Relaxed structures: monolayer HfS2 on V(110)

The learned potential PET-MAD placed the sheet on the contact. DFT then relaxed the sheet and the contact's outer planes.

The sheet on a slab of the contact (Hf6S12V55), relaxed in r2SCAN+rVV10:
73
Lattice="-7.2665 0 0 1.8166 -9.4394 0 0 0 27.1389" pbc="T T F"
V -2.973 -8.581 7.134
V -0.495 -7.723 7.134
V -5.285 -6.865 7.134
V -2.808 -6.007 7.134
V -0.33 -5.149 7.134
V -5.12 -4.291 7.134
V -2.642 -3.433 7.134
V -0.165 -2.574 7.134
V -4.954 -1.716 7.134
V -2.477 -0.858 7.134
V 0 0 7.134
V 0.661 -8.581 9.101
V -4.129 -7.723 9.101
V -1.651 -6.865 9.101
V 0.826 -6.007 9.101
V -3.964 -5.149 9.101
V -1.486 -4.291 9.101
V -6.276 -3.433 9.101
V -3.798 -2.574 9.101
V -1.321 -1.716 9.101
V -6.11 -0.858 9.101
V -3.633 0 9.101
V -2.973 -8.581 11.224
V -0.495 -7.723 11.224
V -5.285 -6.865 11.224
V -2.808 -6.007 11.224
V -0.33 -5.149 11.224
V -5.12 -4.291 11.224
V -2.642 -3.433 11.224
V -0.165 -2.574 11.224
V -4.954 -1.716 11.224
V -2.477 -0.858 11.224
V 0 0 11.224
V 0.661 -8.581 13.29
V -4.129 -7.723 13.29
V -1.651 -6.865 13.29
V 0.826 -6.007 13.29
V -3.964 -5.149 13.29
V -1.486 -4.291 13.29
V -6.276 -3.433 13.29
V -3.798 -2.574 13.29
V -1.321 -1.716 13.29
V -6.11 -0.858 13.29
V -3.633 0 13.29
V -2.91 -8.711 15.226
V -4.99 -4.173 15.205
V -0.513 -7.604 15.297
V -0.298 -2.608 15.264
V -2.858 -6.192 15.446
V -2.59 -3.473 15.446
V -5.026 -1.696 15.435
V -5.28 -6.815 15.549
V -0.291 -5.171 15.492
V -2.485 -0.792 15.505
V -0.014 -0.003 15.54
S 0.226 -8.622 17.141
S -3.944 -8.099 17.095
S -3.59 -2.164 17.13
S -5.708 -5.05 17.169
S -1.917 -4.994 17.159
S -6.891 -1.716 17.245
Hf -1.903 -9.255 18.242
Hf -0.129 -6.393 18.382
Hf -1.62 -2.882 18.529
Hf -3.757 -6.088 18.611
Hf -5.383 -2.967 18.827
Hf -5.415 -9.263 18.958
S -1.943 -7.254 19.864
S -0.011 -4.143 19.938
S -3.5 -4.008 20.023
S -1.933 -0.877 19.984
S -5.565 -7.076 20.086
S -5.288 -0.847 20.112

The sheet on a slab of the contact (Hf6S12V66), relaxed in r2SCAN+rVV10:
84
Lattice="-7.2665 0 0 1.8166 -9.4394 0 0 0 29.2583" pbc="T T F"
V 0.661 -8.581 7.137
V -4.129 -7.723 7.137
V -1.651 -6.865 7.137
V 0.826 -6.007 7.137
V -3.964 -5.149 7.137
V -1.486 -4.291 7.137
V -6.276 -3.433 7.137
V -3.798 -2.574 7.137
V -1.321 -1.716 7.137
V -6.11 -0.858 7.137
V -3.633 0 7.137
V -2.973 -8.581 9.104
V -0.495 -7.723 9.104
V -5.285 -6.865 9.104
V -2.808 -6.007 9.104
V -0.33 -5.149 9.104
V -5.12 -4.291 9.104
V -2.642 -3.433 9.104
V -0.165 -2.574 9.104
V -4.954 -1.716 9.104
V -2.477 -0.858 9.104
V 0 0 9.104
V 0.661 -8.581 11.222
V -4.129 -7.723 11.222
V -1.651 -6.865 11.222
V 0.826 -6.007 11.222
V -3.964 -5.149 11.222
V -1.486 -4.291 11.222
V -6.276 -3.433 11.222
V -3.798 -2.574 11.222
V -1.321 -1.716 11.222
V -6.11 -0.858 11.222
V -3.633 0 11.222
V -2.973 -8.581 13.313
V -0.495 -7.723 13.313
V -5.285 -6.865 13.313
V -2.808 -6.007 13.313
V -0.33 -5.149 13.313
V -5.12 -4.291 13.313
V -2.642 -3.433 13.313
V -0.165 -2.574 13.313
V -4.954 -1.716 13.313
V -2.477 -0.858 13.313
V 0 0 13.313
V 0.661 -8.581 15.392
V -4.129 -7.723 15.392
V -1.651 -6.865 15.392
V 0.826 -6.007 15.392
V -3.964 -5.149 15.392
V -1.486 -4.291 15.392
V -6.276 -3.433 15.392
V -3.798 -2.574 15.392
V -1.321 -1.716 15.392
V -6.11 -0.858 15.392
V -3.633 0 15.392
V -2.847 -8.463 17.308
V -2.581 -3.565 17.328
V -5.421 -6.898 17.373
V -0.186 -2.452 17.403
V -2.884 -5.987 17.545
V -0.446 -7.761 17.552
V -0.338 -5.081 17.609
V -5.13 -4.294 17.643
V -2.524 -1.035 17.55
V -7.227 -0.022 17.596
V -4.952 -1.665 17.657
S -1.441 -6.45 19.24
S 0.56 -3.473 19.242
S -3.61 -2.947 19.201
S -3.561 -9.337 19.274
S 0.231 -9.282 19.263
S -4.733 -6.004 19.346
Hf -1.569 -4.101 20.349
Hf 0.2 -1.242 20.482
Hf 0.534 -7.17 20.629
Hf -3.428 -0.933 20.716
Hf -3.235 -7.255 20.936
Hf -5.074 -4.104 21.061
S -5.129 -8.431 22.043
S -1.611 -2.101 21.97
S -1.348 -8.292 22.127
S 0.221 -5.162 22.081
S -3.138 -5.134 22.219
S -5.234 -1.922 22.191
